Relaxed surfaces of KBaNb2Li2As4 (P-4m2)

Miller indices refer to the conventional cell with roughly a = 4.2 Å, c = 13.3 Å. A slab's termination, or an adsorbate's site, needn't be the most stable one. Unless it was free, the lattice is the bulk crystal's, which may come from another functional.

A (001) slab (8 As, 2 Ba, 2 K, 4 Li and 4 Nb atoms, net moment 4.5 μB), relaxed in r2SCAN:
20
Lattice="5.9655 0 0 0 5.9655 0 0 0 29.4849" pbc="T T F"
K 0 0 8.345
As 2.983 0 9.956
As 0 2.983 9.956
Nb 1.502 1.502 11.358
Li 4.471 1.494 11.385
Li 1.494 4.471 11.385
Nb 4.464 4.464 11.358
As 0 0 12.818
As 2.983 2.983 12.841
Ba 2.983 0 14.742
Ba 0 2.983 14.742
As 0 0 16.643
As 2.983 2.983 16.667
Li 1.489 1.489 18.1
Nb 4.485 1.481 18.127
Nb 1.481 4.485 18.127
Li 4.477 4.477 18.1
As 2.983 0 19.528
As 0 2.983 19.528
K 2.983 2.983 21.14

A (001) slab (4 As, 1 Ba, 1 K, 2 Li and 2 Nb atoms, net moment 2.1 μB), relaxed in r2SCAN with the first 4 atoms held:
10
Lattice="4.2183 0 0 0 4.2183 0 0 0 27.4228" pbc="T T F"
Li 2.109 0 11.375
Nb 0 2.109 11.36
As 0 0 12.831
Ba 2.109 2.109 14.742
K 0 0 8.278
As 2.109 2.109 9.908
As 0 0 16.622
Nb 2.109 0 18.109
Li 0 2.109 18.074
As 2.109 2.109 19.447
